Relaxed point defects in Ag2CuPSe4 (I-4)

Each is one defect in a periodic cell, named by the atoms that it adds and removes. Nearby atoms may have rearranged, and its site needn't be the most stable one. Unless it was free, the lattice is the bulk crystal's, which may come from another functional.

Si in place of one P atom (Ag12Cu6P5Se24Si, charge +1), loosely relaxed in r2SCAN:
48
Lattice="-8.908 2.9693 -5.2904 -2.9693 8.908 5.2904 2.9693 8.908 -5.2904" pbc="T T T"
Ag -5.925 8.874 -7.945
P -2.977 11.858 -7.93
Ag -5.974 14.827 -7.898
Se -7.505 7.134 -6.612
Se -4.367 10.658 -6.644
Se -7.551 13.076 -6.6
Cu -5.952 5.895 -5.28
Ag -2.953 8.911 -5.282
Cu -5.938 11.892 -5.288
Ag -8.904 14.898 -5.272
Cu -5.96 17.825 -5.277
Se -4.762 7.504 -3.975
Se -4.699 13.432 -3.972
Se -7.163 4.353 -3.891
Se 1.244 7.519 -3.918
Se -7.146 10.323 -3.921
Se -1.172 10.302 -3.934
Se -7.139 16.256 -3.935
Ag -2.966 5.917 -2.705
P -5.952 8.895 -2.671
P 0.004 8.893 -2.65
Ag -2.992 11.876 -2.704
Ag -8.943 11.927 -2.63
Si -5.921 14.823 -2.617
Ag -3.022 17.815 -2.61
Se -1.4 1.757 -1.356
Se -4.536 4.175 -1.36
Se -7.362 7.724 -1.364
Se -1.43 7.703 -1.39
Se -10.477 10.107 -1.384
Se -4.539 10.109 -1.377
Se -1.408 13.633 -1.4
Se -7.355 13.596 -1.319
Se -4.509 16.055 -1.292
Cu -2.967 2.982 -0.009
Ag -5.948 5.953 -0.032
Ag 0.011 5.98 -0.032
Cu -2.985 8.92 0.01
Ag -11.843 11.871 -0.023
Ag -5.909 11.861 0.002
Cu -2.909 14.845 0.013
Se -1.753 4.549 1.32
Se -7.705 10.483 1.34
Se -1.759 10.488 1.323
Se -4.125 13.255 1.335
Se -4.19 7.342 1.358
P -2.967 5.926 2.606
P -2.96 11.857 2.661

Si in place of one P atom (Ag32Cu16P15Se64Si, charge -1), relaxed in r2SCAN:
128
Lattice="0 -11.8773 -10.5808 -11.8773 0 -10.5808 11.8773 0 -10.5808" pbc="T T T"
Ag -0.002 -8.923 -29.057
Se -1.571 -10.705 -27.77
Ag -2.946 -8.896 -26.456
Ag 2.937 -8.887 -26.452
Cu -5.921 -11.86 -26.431
Cu 5.931 -11.869 -26.438
Se -4.729 -10.284 -25.1
Se 1.222 -10.323 -25.114
Se -1.2 -7.497 -25.126
Ag -2.934 -11.86 -23.796
Ag 2.947 -11.865 -23.845
P -5.94 -8.91 -23.796
Si 0.003 -8.912 -23.796
Ag -2.938 -5.997 -23.836
Ag 2.939 -5.989 -23.797
P 0.002 -2.968 -23.8
Se -7.352 -10.113 -22.519
Se -1.426 -10.119 -22.49
Se 4.539 -10.092 -22.513
Se -4.549 -7.725 -22.494
Se 1.421 -7.703 -22.479
Se -1.393 -4.17 -22.516
Ag -5.924 -11.868 -21.187
Ag 5.937 -11.857 -21.184
Ag 0.005 -11.848 -21.187
Ag -0.003 -5.954 -21.189
Cu -2.947 -2.971 -21.156
Cu -8.898 -8.901 -21.146
Cu -2.989 -8.937 -21.131
Cu 3.001 -8.879 -21.13
Se -10.104 -10.48 -19.804
Se -4.2 -10.492 -19.768
Se 1.798 -10.485 -19.83
Se 7.726 -10.486 -19.82
Se -7.701 -7.322 -19.812
Se -1.786 -7.332 -19.83
Se 4.211 -7.327 -19.767
Se 1.789 -4.563 -19.813
Se -4.16 -4.549 -19.818
Se -1.762 -1.39 -19.819
Ag 0.001 -8.918 -18.572
P 2.974 -11.874 -18.506
Ag -5.964 -8.908 -18.497
Ag 5.964 -8.942 -18.504
P -8.907 -5.934 -18.507
P -2.966 -5.946 -18.51
P 2.988 -5.935 -18.495
Ag -5.933 -2.991 -18.53
Ag -0.018 -3.011 -18.545
Ag 5.939 -2.99 -18.526
P -2.962 -0.005 -18.505
P 2.977 -0.014 -18.519
Se 1.568 -1.232 -17.267
Se -7.531 -10.689 -17.209
Se -1.572 -10.672 -17.219
Se 4.365 -10.681 -17.197
Se -10.316 -7.11 -17.21
Se -4.374 -7.131 -17.214
Se 1.566 -7.138 -17.229
Se 7.515 -7.119 -17.222
Se -7.511 -4.735 -17.211
Se -1.576 -4.748 -17.202
Se 4.368 -4.732 -17.178
Se -4.378 -1.2 -17.225
Cu 0 -11.863 -15.861
Ag -2.974 -8.901 -15.882
Ag 2.974 -8.886 -15.879
Cu -5.936 -5.928 -15.856
Cu 0.018 -5.927 -15.855
Ag 8.903 -2.978 -15.867
Ag -2.964 -2.95 -15.874
Ag 2.967 -2.938 -15.864
Cu 0.041 -0.015 -15.876
Cu 5.97 -5.914 -15.839
Se -4.73 -10.304 -14.515
Se 1.209 -10.293 -14.518
Se -7.129 -7.524 -14.53
Se -1.192 -7.518 -14.524
Se 4.748 -7.508 -14.522
Se -10.684 -4.357 -14.522
Se -4.73 -4.356 -14.523
Se 1.219 -4.366 -14.506
Se 7.167 -4.367 -14.476
Se -7.132 -1.576 -14.532
Se -1.178 -1.582 -14.526
Se 4.741 -1.569 -14.495
P -5.932 -8.905 -13.218
P 0.002 -8.909 -13.217
Ag 2.977 -5.959 -13.232
Ag -2.967 -5.947 -13.232
P -5.939 -2.97 -13.225
P 0.004 -2.972 -13.214
P 5.944 -2.969 -13.207
Ag -8.91 -0.025 -13.233
Ag 8.898 -0.022 -13.234
Se -7.357 -4.174 -11.962
Se -4.535 -1.76 -11.952
Se -1.406 -10.104 -11.935
Se -4.534 -7.701 -11.924
Se 1.393 -7.711 -11.917
Se -1.413 -4.165 -11.931
Se 4.533 -4.164 -11.927
Se -10.478 -1.768 -11.919
Se 1.391 -1.773 -11.918
Se 7.336 -1.774 -11.907
Ag 0.005 -11.86 -10.587
Cu -2.954 -8.883 -10.564
Ag -5.959 -5.925 -10.61
Ag -0.007 -5.92 -10.59
Ag 5.944 -5.928 -10.602
Cu -8.899 -2.973 -10.574
Cu -2.967 -2.934 -10.574
Cu 2.981 -2.944 -10.57
Se -4.17 -4.544 -9.263
Se -7.691 -1.392 -9.251
Se -1.753 -7.324 -9.215
Se 1.785 -4.545 -9.25
Se -1.771 -1.373 -9.225
Se 4.187 -1.384 -9.224
Ag 0.023 -2.96 -7.974
P -2.973 -5.923 -7.936
P -2.98 -0.005 -7.913
Se -1.575 -4.704 -6.675
Se -4.377 -1.208 -6.618
Se 1.567 -1.192 -6.636
Cu -0.026 -5.91 -5.302
Ag 2.962 -2.963 -5.292
Se -1.199 -1.571 -3.94

Si in place of one P atom (Ag32Cu16P15Se64Si, atomic moments summing to 0.8 μB), relaxed in r2SCAN:
128
Lattice="0 -11.8773 -10.5808 -11.8773 0 -10.5808 11.8773 0 -10.5808" pbc="T T T"
Ag -0.014 -8.924 -29.065
Se -1.582 -10.691 -27.771
Se -4.739 -10.296 -25.103
Se 1.226 -10.327 -25.124
Se -1.209 -7.491 -25.12
Ag 2.96 -11.871 -23.847
Ag -2.951 -11.84 -23.785
P -5.941 -8.909 -23.794
Si 0.009 -8.91 -23.807
P 5.935 -8.909 -23.802
Ag -2.951 -5.986 -23.817
Ag 2.931 -5.971 -23.775
P -0.002 -2.973 -23.792
Se -7.348 -10.113 -22.511
Se -1.404 -10.127 -22.484
Se 4.539 -10.104 -22.511
Se -4.544 -7.729 -22.493
Se 1.416 -7.706 -22.47
Se -1.397 -4.174 -22.507
Ag -5.936 -11.876 -21.171
Ag 0.014 -11.866 -21.168
Ag 5.943 -11.866 -21.169
Ag -0.001 -5.957 -21.171
Ag -5.93 -5.944 -21.171
Cu -2.957 -2.964 -21.153
Cu 2.964 -2.967 -21.16
Cu -2.977 -8.95 -21.146
Cu 3.005 -8.882 -21.136
Se -10.112 -10.479 -19.805
Se -4.197 -10.492 -19.772
Se 1.791 -10.48 -19.822
Se 7.717 -10.485 -19.813
Se -7.707 -7.33 -19.812
Se -1.784 -7.344 -19.825
Se 4.206 -7.327 -19.772
Se 1.776 -4.554 -19.806
Se -4.168 -4.547 -19.814
Se -1.764 -1.392 -19.806
P 2.976 -11.876 -18.509
Ag -5.961 -8.915 -18.498
Ag 0.002 -8.924 -18.539
Ag 5.957 -8.932 -18.5
P -2.976 -5.951 -18.515
P -8.914 -5.94 -18.507
P 2.978 -5.937 -18.497
Ag -5.936 -2.988 -18.517
Ag -0.01 -2.996 -18.522
Ag 5.932 -2.983 -18.514
P -2.966 -0.002 -18.499
P 2.971 -0.011 -18.52
Se 1.568 -1.221 -17.253
Se -7.529 -10.687 -17.219
Se -1.575 -10.677 -17.216
Se 4.36 -10.674 -17.205
Se -10.318 -7.123 -17.213
Se -4.376 -7.14 -17.215
Se 1.565 -7.142 -17.225
Se 7.507 -7.122 -17.23
Se -7.518 -4.737 -17.215
Se -1.583 -4.748 -17.215
Se 4.363 -4.731 -17.193
Se -4.376 -1.204 -17.22
Cu -5.949 -11.866 -15.87
Cu -0.001 -11.869 -15.864
Cu 5.938 -11.869 -15.867
Ag -8.926 -8.892 -15.872
Ag -2.967 -8.903 -15.875
Ag 2.973 -8.89 -15.867
Ag 8.917 -8.887 -15.864
Cu -5.947 -5.933 -15.865
Cu 0.001 -5.927 -15.871
Cu 5.954 -5.918 -15.855
Ag -2.96 -2.959 -15.871
Ag 8.903 -2.971 -15.864
Ag 2.967 -2.948 -15.867
Cu 0.017 -0.012 -15.874
Se -4.737 -10.302 -14.524
Se 1.205 -10.3 -14.519
Se -7.145 -7.512 -14.516
Se -1.199 -7.512 -14.52
Se 4.743 -7.504 -14.515
Se -10.683 -4.365 -14.522
Se -4.738 -4.361 -14.523
Se 1.203 -4.362 -14.52
Se 7.161 -4.373 -14.49
Se -7.142 -1.574 -14.522
Se -1.198 -1.571 -14.515
Se 4.745 -1.576 -14.509
P -0.002 -8.91 -13.219
Ag -2.977 -5.949 -13.222
Ag 2.958 -5.947 -13.222
P -5.942 -2.969 -13.221
P -0.002 -2.97 -13.215
P 5.945 -2.975 -13.213
Ag -8.914 -0.015 -13.22
Ag 8.896 -0.011 -13.225
Se -1.407 -10.106 -11.932
Se -4.55 -7.705 -11.925
Se 1.385 -7.708 -11.919
Se -7.353 -4.169 -11.949
Se -1.413 -4.164 -11.929
Se 4.539 -4.174 -11.928
Se -10.487 -1.766 -11.919
Se -4.542 -1.756 -11.949
Se 1.395 -1.772 -11.927
Se 7.336 -1.773 -11.917
Ag -0.002 -11.866 -10.578
Cu -2.971 -8.89 -10.579
Cu 2.967 -8.899 -10.575
Ag -5.948 -5.924 -10.598
Ag -0.007 -5.923 -10.583
Cu 2.975 -2.957 -10.58
Cu -2.978 -2.938 -10.584
Se -4.178 -4.534 -9.252
Se -1.765 -7.329 -9.225
Se 1.775 -4.543 -9.238
Se -7.701 -1.399 -9.243
Se -1.77 -1.388 -9.222
Se 4.181 -1.393 -9.226
P -2.979 -5.925 -7.942
Ag 0.007 -2.973 -7.945
P -2.976 -0.008 -7.916
Se -1.587 -4.712 -6.668
Se -4.377 -1.209 -6.627
Se 1.566 -1.195 -6.641
Cu -0.026 -5.912 -5.306
Ag 2.962 -2.966 -5.292
Se -1.201 -1.576 -3.936

One interstitial H atom (Ag12Cu6HP6Se24, charge +1), loosely relaxed in r2SCAN:
49
Lattice="-8.908 2.9693 -5.2904 -2.9693 8.908 5.2904 2.9693 8.908 -5.2904" pbc="T T T"
Ag -5.909 8.865 -7.926
P -2.985 11.878 -7.925
Se -7.527 7.191 -6.606
Se -4.369 10.654 -6.643
Se -7.523 13.105 -6.644
Cu -5.944 11.867 -5.355
Cu -6.008 6.026 -5.205
Ag -2.995 8.946 -5.196
Se -1.044 10.248 -4.051
Se -4.843 13.597 -4.071
Se 1.286 7.482 -3.954
Se -7.171 16.229 -4.015
Se -7.146 4.36 -3.936
Se -4.72 7.526 -3.867
Se -7.129 10.34 -3.938
H -4.083 12.821 -3.047
P 0.075 8.86 -2.69
Ag -8.887 5.944 -2.637
Ag -2.911 5.874 -2.634
P -5.937 8.945 -2.641
Ag -8.899 11.855 -2.6
P -6.048 14.975 -2.556
Ag -2.473 11.367 -2.166
Se -1.394 1.8 -1.411
Se -1.389 7.733 -1.408
Se -7.364 7.77 -1.361
Se -1.484 13.726 -1.448
Se -4.566 4.198 -1.331
Se -10.521 10.123 -1.338
Se -4.642 10.221 -1.252
Se -7.402 13.728 -1.308
Se -4.564 16.134 -1.349
Cu -2.922 3.059 -0.075
Cu -2.891 9.082 -0.126
Ag -0.106 11.94 -0.141
Ag -0.012 0.068 -0.043
Ag -0.01 6.01 0.008
Ag -5.854 6.071 -0.042
Cu -8.949 8.961 -0.002
Cu -2.995 14.933 -0.017
Ag -6.045 12.012 0.14
Se -1.735 4.552 1.339
Se -4.054 7.409 1.269
Se -4.097 13.278 1.31
Se -7.73 10.476 1.375
Se -1.688 10.499 1.375
P -2.953 5.958 2.581
Ag -5.874 8.894 2.568
P -2.924 11.891 2.634

One interstitial H atom (Ag12Cu6HP6Se24, charge -1), relaxed in r2SCAN:
49
Lattice="-8.908 2.9693 -5.2904 -2.9693 8.908 5.2904 2.9693 8.908 -5.2904" pbc="T T T"
Ag -5.983 8.887 -7.953
P -2.96 11.862 -7.912
Ag -5.989 14.872 -7.845
Se -4.305 10.583 -6.661
Se -7.534 7.169 -6.576
Se -7.506 13.044 -6.568
Ag -2.826 8.77 -5.354
Cu -5.797 11.853 -5.355
Ag -8.888 3.017 -5.294
Cu -6.023 5.992 -5.187
Ag -8.853 9.032 -5.243
Se 1.22 7.524 -3.956
Se -1.165 10.289 -3.964
Se -4.623 13.403 -4.023
Se -7.192 16.318 -4.003
Se -7.171 4.377 -3.852
Se -4.75 7.587 -3.948
Se -7.104 10.406 -3.87
H -7.249 13.656 -3.727
P -6.355 14.457 -2.959
Ag -2.955 5.919 -2.752
P 0.024 8.906 -2.653
Ag -2.937 11.823 -2.683
P -5.928 8.955 -2.618
Ag -3.017 17.673 -2.471
Ag -8.886 11.941 -2.394
Se -4.655 15.928 -1.498
Se -1.407 1.762 -1.396
Se -1.412 7.709 -1.397
Se -1.467 13.731 -1.441
Se -4.527 4.208 -1.342
Se -7.322 7.747 -1.322
Se -10.484 10.114 -1.314
Se -4.505 10.132 -1.304
Se -7.352 13.625 -1.061
Ag -0.022 12.01 -0.151
Cu -3.044 15.021 -0.101
Cu -2.95 2.99 -0.015
Ag -5.87 6.024 0.035
Cu -8.878 8.967 0.018
Cu -2.872 8.973 0.019
Ag -5.845 11.842 0.136
Se -1.722 4.56 1.323
Se -4.04 13.309 1.31
Se -4.082 7.397 1.357
Se -7.673 10.483 1.408
Se -1.659 10.522 1.377
P -2.946 5.944 2.622
P -2.931 11.88 2.642

One interstitial H atom (Ag12Cu6HP6Se24, charge -3), loosely relaxed in r2SCAN:
49
Lattice="-8.908 2.9693 -5.2904 -2.9693 8.908 5.2904 2.9693 8.908 -5.2904" pbc="T T T"
Ag -6.052 8.642 -8.102
P -3.078 11.823 -7.996
Ag -6.001 14.683 -8.049
Se -4.531 10.596 -6.811
Se -7.665 7.161 -6.639
Se -7.603 13.169 -6.569
Cu -5.898 5.983 -5.639
Ag -2.94 8.993 -5.351
Cu -5.892 11.997 -5.343
Ag -9.09 14.799 -4.921
Se -4.773 7.513 -4.177
Se -7.045 10.206 -4.152
Se -6.946 16.236 -4.081
Se -7.045 4.438 -4.035
Se 1.206 7.661 -3.963
Se -1.265 10.385 -3.871
Se -4.572 13.434 -3.936
Se -1.387 4.927 -3.54
Ag -9.115 10.787 -2.815
Ag -3.649 5.759 -2.718
P -5.789 8.937 -2.739
P -5.837 14.864 -2.689
P -0.055 8.944 -2.6
P -0.159 14.671 -2.475
Ag -3.212 11.62 -2.348
Se -7.358 7.677 -1.613
Se -7.289 13.619 -1.616
Se -4.452 16.169 -1.46
Se -1.501 1.865 -1.449
Se -1.54 7.784 -1.44
Se -4.855 4.071 -1.156
Se -1.602 13.483 -1.19
Se -10.766 9.886 -0.988
Se -4.326 10.317 -0.388
Cu -8.67 9.011 -0.182
Ag -0.026 0.277 -0.058
Ag -0.17 6.002 -0.054
Cu -3.026 3.018 -0.04
Ag -5.963 6.28 0.068
Cu -3.064 14.931 0.08
Ag -5.921 12.495 0.247
Cu -2.409 8.922 0.447
H -3.668 11.127 0.841
Se -7.653 10.641 1.22
Se -1.847 4.506 1.417
Se -4.019 7.318 1.432
Se -1.225 10.135 2.037
P -3.031 11.879 2.382
Ag -5.888 9 2.469

One interstitial H atom (Ag12Cu6HP6Se24, charge -2, atomic moments summing to 0.7 μB), loosely relaxed in r2SCAN:
49
Lattice="-8.908 2.9693 -5.2904 -2.9693 8.908 5.2904 2.9693 8.908 -5.2904" pbc="T T T"
Ag -6.009 8.638 -8.022
P -3.04 11.836 -7.98
Ag -6 14.639 -8.03
Se -4.507 10.634 -6.792
Se -7.656 7.156 -6.559
Se -7.63 13.148 -6.55
Cu -5.87 5.955 -5.609
Ag -2.963 9.009 -5.35
Cu -0.067 11.891 -5.266
Cu -5.889 12.019 -5.34
Ag -9.054 14.909 -5.013
Se -4.76 7.499 -4.167
Se -7.042 10.218 -4.165
Se -6.954 16.263 -4.061
Se -7.029 4.424 -4.028
Se 1.22 7.615 -3.913
Se -1.277 10.356 -3.853
Se -4.58 13.445 -3.936
Se -1.275 4.827 -3.597
Ag -9.135 10.872 -2.896
Ag -3.534 5.768 -2.746
P -5.824 8.909 -2.731
P -5.854 14.856 -2.695
P -0.058 8.925 -2.597
P -0.115 14.713 -2.51
Ag -3.203 11.647 -2.351
Se -7.398 7.67 -1.609
Se -7.319 13.593 -1.639
Se -1.552 7.722 -1.475
Se -1.527 1.818 -1.416
Se -4.493 16.146 -1.42
Se -1.576 13.541 -1.26
Se -4.779 4.1 -1.18
Se -10.733 9.978 -1.053
Se -4.348 10.323 -0.43
Cu -8.707 9.029 -0.177
Ag -0.19 6.02 -0.005
Ag -5.984 6.256 0.042
Ag -0.087 0.279 0.077
Cu -3.018 14.948 0.058
Ag -5.994 12.511 0.269
Cu -2.415 8.888 0.379
H -3.767 11.072 0.778
Se -7.643 10.616 1.25
Se -1.828 4.493 1.429
Se -4.022 7.314 1.389
Se -1.298 10.267 1.903
Ag -5.9 8.925 2.459
P -3.012 11.868 2.547

One interstitial H atom (Ag12Cu6HP6Se24, atomic moments summing to 0.7 μB), loosely relaxed in r2SCAN:
49
Lattice="-8.908 2.9693 -5.2904 -2.9693 8.908 5.2904 2.9693 8.908 -5.2904" pbc="T T T"
Ag -5.872 8.711 -7.959
P -2.993 11.836 -7.939
Ag -5.969 14.863 -7.856
Se -4.389 10.579 -6.721
Se -7.57 7.208 -6.561
Se -7.562 13.089 -6.581
Cu -5.932 11.82 -5.401
Cu -6.089 6.021 -5.141
Ag -3.056 8.999 -5.126
Se -4.678 13.492 -4.301
Se -1.052 10.265 -4.033
Se -7.133 16.188 -4.025
Se -7.21 4.344 -3.866
Se -4.753 7.52 -3.85
Se 1.305 7.481 -3.87
Se -7.134 10.357 -3.947
H -3.943 12.708 -3.244
Ag -2.886 5.837 -2.691
P 0.064 8.878 -2.671
P -5.946 8.967 -2.637
Ag -8.804 11.915 -2.524
P -5.981 14.903 -2.541
Ag -2.464 11.409 -2.162
Se -1.394 1.774 -1.429
Se -4.521 4.15 -1.387
Se -7.357 7.785 -1.351
Se -1.447 7.754 -1.431
Se -10.503 10.146 -1.375
Se -1.525 13.794 -1.441
Se -4.644 10.259 -1.251
Se -4.602 16.225 -1.267
Se -7.463 13.781 -1.19
Cu -2.894 3.036 -0.07
Ag -5.787 6.085 -0.119
Cu -2.894 9.141 -0.099
Ag -0.128 12.021 -0.139
Ag -0.023 0.032 -0.024
Ag -0.056 6.075 0.008
Cu -8.975 8.962 -0.019
Cu -3.035 15.03 0.027
Ag -6.076 12.043 0.139
Se -4.048 7.43 1.24
Se -1.739 4.561 1.344
Se -4.063 13.251 1.262
Se -7.733 10.455 1.358
Se -1.649 10.513 1.4
P -2.969 5.978 2.575
Ag -5.897 8.831 2.607
P -2.915 11.889 2.637

One interstitial H atom (Ag12Cu6HP6Se24, charge +1), loosely relaxed in HSE06:
49
Lattice="-8.908 2.9693 -5.2904 -2.9693 8.908 5.2904 2.9693 8.908 -5.2904" pbc="T T T"
Ag -5.904 8.865 -7.924
P -2.983 11.882 -7.921
Se -7.547 13.102 -6.655
Se -7.548 7.183 -6.619
Se -4.349 10.674 -6.643
Cu -5.96 11.864 -5.342
Cu -5.984 6.018 -5.228
Ag -3.002 8.953 -5.203
Se -1.035 10.213 -4.05
Se -4.874 13.642 -4.046
Se -7.156 16.22 -4.012
Se -7.125 4.338 -3.934
Se -4.72 7.546 -3.859
Se 1.293 7.508 -3.936
Se -7.116 10.313 -3.915
H -4.139 12.864 -3.007
P 0.075 8.862 -2.686
Ag -8.881 5.939 -2.648
Ag -2.912 5.855 -2.63
P -5.923 8.944 -2.637
Ag -8.902 11.84 -2.608
P -6.04 14.974 -2.576
Ag -2.461 11.333 -2.199
Se -1.484 13.721 -1.471
Se -1.381 1.809 -1.426
Se -1.377 7.74 -1.421
Se -7.332 7.773 -1.373
Se -4.589 16.125 -1.368
Se -4.597 4.187 -1.329
Se -10.55 10.109 -1.348
Se -4.65 10.213 -1.272
Se -7.361 13.715 -1.346
Cu -2.918 3.061 -0.061
Cu -2.893 9.075 -0.1
Ag -0.107 11.951 -0.128
Ag -0.013 0.074 -0.043
Ag -0.014 6.018 0.007
Ag -5.863 6.067 -0.042
Cu -8.929 8.972 -0.009
Cu -2.987 14.947 -0.009
Ag -6.036 12.01 0.13
Se -4.063 7.372 1.286
Se -4.09 13.258 1.311
Se -1.738 4.577 1.359
Se -7.727 10.507 1.392
Se -1.694 10.528 1.395
P -2.961 5.949 2.589
Ag -5.876 8.891 2.567
P -2.929 11.899 2.634

One interstitial H atom (Ag12Cu6HP6Se24, atomic moments summing to 0.7 μB), relaxed in HSE06:
49
Lattice="-8.908 2.9693 -5.2904 -2.9693 8.908 5.2904 2.9693 8.908 -5.2904" pbc="T T T"
Ag -5.911 8.698 -7.978
P -2.982 11.843 -7.949
Ag -5.97 14.846 -7.847
Se -4.361 10.578 -6.765
Se -7.625 7.207 -6.581
Se -7.589 13.068 -6.581
Cu -5.907 11.791 -5.416
Cu -5.992 17.856 -5.278
Cu -6.108 6.067 -5.122
Ag -3.059 9.043 -5.124
Se -4.662 13.495 -4.336
Se -1.034 10.249 -4.021
Se -7.111 16.168 -3.976
Se -7.193 4.329 -3.867
Se 1.301 7.507 -3.872
Se -7.123 10.346 -3.912
Se -4.755 7.574 -3.834
H -3.967 12.73 -3.277
Ag -2.879 5.825 -2.73
P 0.064 8.876 -2.667
Ag -2.972 17.716 -2.686
P -5.95 8.973 -2.612
Ag -8.792 11.924 -2.507
P -5.969 14.874 -2.526
Ag -2.47 11.382 -2.172
Se -1.389 1.769 -1.454
Se -1.431 7.745 -1.457
Se -1.49 13.774 -1.451
Se -4.541 4.151 -1.415
Se -10.521 10.129 -1.372
Se -7.33 7.779 -1.347
Se -4.672 10.251 -1.253
Se -4.656 16.217 -1.266
Se -7.459 13.825 -1.192
Cu -2.89 3.046 -0.073
Ag -5.762 6.08 -0.117
Cu -2.887 9.121 -0.096
Ag -0.109 12.022 -0.095
Ag -0.062 6.091 0.032
Cu -3.019 15.047 -0.003
Ag -6.085 12.071 0.105
Se -4.044 13.223 1.249
Se -4.046 7.404 1.284
Se -1.742 4.579 1.37
Se -7.72 10.495 1.351
Se -1.659 10.525 1.421
P -2.962 5.972 2.596
P -2.933 11.883 2.634
Ag -2.992 8.949 5.25

One interstitial H atom (Ag12Cu6HP6Se24, charge -1), loosely relaxed in HSE06:
49
Lattice="-8.908 2.9693 -5.2904 -2.9693 8.908 5.2904 2.9693 8.908 -5.2904" pbc="T T T"
Ag -5.985 8.883 -7.949
P -2.96 11.866 -7.908
Ag -5.991 14.866 -7.847
Se -4.283 10.595 -6.666
Se -7.554 7.161 -6.581
Se -7.545 13.044 -6.571
Ag -2.823 8.772 -5.358
Cu -5.807 11.85 -5.352
Ag -8.893 3.021 -5.295
Cu -6.019 5.979 -5.192
Ag -8.858 9.034 -5.237
Se -1.152 10.275 -3.954
Se -4.645 13.428 -4.006
Se -7.184 16.297 -3.985
Se 1.212 7.548 -3.94
Se -4.757 7.609 -3.943
Se -7.164 4.345 -3.842
Se -7.103 10.383 -3.85
H -7.211 13.636 -3.724
P -6.35 14.467 -2.961
Ag -2.963 5.912 -2.753
P 0.028 8.913 -2.654
Ag -2.951 11.825 -2.687
P -5.924 8.955 -2.622
Ag -3.032 17.657 -2.477
Ag -8.89 11.943 -2.382
Se -1.441 13.73 -1.459
Se -4.695 15.904 -1.517
Se -1.381 1.766 -1.421
Se -1.379 7.707 -1.42
Se -4.557 4.197 -1.348
Se -7.295 7.749 -1.346
Se -10.505 10.1 -1.316
Se -4.529 10.122 -1.315
Se -7.321 13.636 -1.093
Ag -0.023 12.02 -0.137
Cu -3.047 15.024 -0.111
Cu -2.936 2.997 -0.018
Ag -5.879 6.027 0.038
Cu -8.864 8.959 0.02
Cu -2.856 8.974 0.011
Ag -5.846 11.848 0.13
Se -4.036 13.282 1.322
Se -1.729 4.594 1.351
Se -4.074 7.378 1.356
Se -7.678 10.517 1.418
Se -1.665 10.552 1.402
P -2.947 5.957 2.623
P -2.929 11.89 2.647

One interstitial H atom (Ag12Cu6HP6Se24, charge -2, atomic moments summing to 0.7 μB), loosely relaxed in HSE06:
49
Lattice="-8.908 2.9693 -5.2904 -2.9693 8.908 5.2904 2.9693 8.908 -5.2904" pbc="T T T"
Ag -6.013 8.615 -8.004
P -3.039 11.831 -7.982
Ag -5.997 14.631 -7.996
Se -4.484 10.617 -6.817
Se -7.657 13.13 -6.572
Se -7.679 7.137 -6.544
Cu -5.831 5.948 -5.618
Ag -2.969 8.995 -5.343
Cu -0.05 11.907 -5.276
Cu -5.887 11.992 -5.341
Se -7.058 10.18 -4.166
Se -4.774 7.518 -4.144
Se -6.962 16.228 -4.061
Se -7.028 4.397 -4.007
Se 1.196 7.632 -3.907
Se -1.268 10.341 -3.856
Se -4.577 13.476 -3.942
Se -1.283 4.801 -3.56
Ag -9.094 10.935 -2.83
Ag -3.548 5.793 -2.706
P -5.848 8.912 -2.733
P -5.845 14.851 -2.715
P -0.062 8.928 -2.612
P -0.115 14.722 -2.522
Ag -3.209 11.642 -2.356
Se -7.292 13.583 -1.669
Se -7.402 7.675 -1.632
Se -1.54 7.746 -1.476
Se -1.485 1.836 -1.409
Se -4.522 16.131 -1.444
Se -1.55 13.545 -1.289
Se -4.82 4.083 -1.188
Se -10.755 9.956 -1.071
Se -4.359 10.319 -0.441
Cu -8.7 9.014 -0.149
Ag -0.209 6.024 -0.03
Ag -5.986 6.276 0.015
Ag -0.075 0.254 0.062
Cu -3.038 14.922 0.05
Ag -5.963 12.509 0.235
Ag -0.154 11.919 0.261
Cu -2.393 8.951 0.387
H -3.779 11.042 0.708
Se -7.639 10.646 1.273
Se -4.015 7.312 1.394
Se -1.831 4.526 1.455
Se -1.302 10.322 1.948
Ag -5.891 8.938 2.489
P -3.008 11.893 2.574

One interstitial H atom (Ag12Cu6HP6Se24, charge -3), loosely relaxed in HSE06:
49
Lattice="-8.908 2.9693 -5.2904 -2.9693 8.908 5.2904 2.9693 8.908 -5.2904" pbc="T T T"
Ag -6.057 8.632 -8.094
P -3.083 11.829 -8
Ag -5.993 14.685 -8.03
Se -4.509 10.589 -6.839
Se -7.695 7.145 -6.66
Se -7.622 13.165 -6.589
Cu -5.884 5.979 -5.68
Ag -2.946 8.979 -5.351
Cu -5.894 11.982 -5.337
Ag -9.104 14.768 -4.917
Se -4.792 7.52 -4.163
Se -7.056 10.17 -4.147
Se -6.953 16.204 -4.084
Se -7.045 4.417 -4.027
Se 1.193 7.693 -3.946
Se -1.27 10.368 -3.858
Se -4.57 13.467 -3.927
Se -1.394 4.906 -3.49
Ag -9.094 10.828 -2.778
Ag -3.665 5.764 -2.707
P -5.807 8.932 -2.742
P -5.824 14.87 -2.705
P -0.049 8.964 -2.609
P -0.154 14.681 -2.482
Ag -3.211 11.626 -2.335
Se -7.347 7.682 -1.628
Se -7.253 13.615 -1.647
Se -1.472 1.888 -1.46
Se -1.51 7.791 -1.466
Se -4.465 16.159 -1.479
Se -4.884 4.048 -1.166
Se -1.567 13.5 -1.213
Se -10.786 9.859 -0.999
Se -4.336 10.306 -0.385
Cu -8.662 9.001 -0.158
Ag -0.03 0.266 -0.071
Ag -0.18 6 -0.082
Cu -3.011 3.013 -0.031
Ag -5.974 6.287 0.057
Cu -3.082 14.916 0.104
Ag -5.892 12.502 0.23
Cu -2.374 8.945 0.443
H -3.678 11.103 0.795
Se -7.659 10.682 1.246
Se -4.015 7.301 1.438
Se -1.849 4.535 1.451
Se -1.238 10.161 2.085
P -3.039 11.903 2.391
Ag -5.881 9.017 2.485
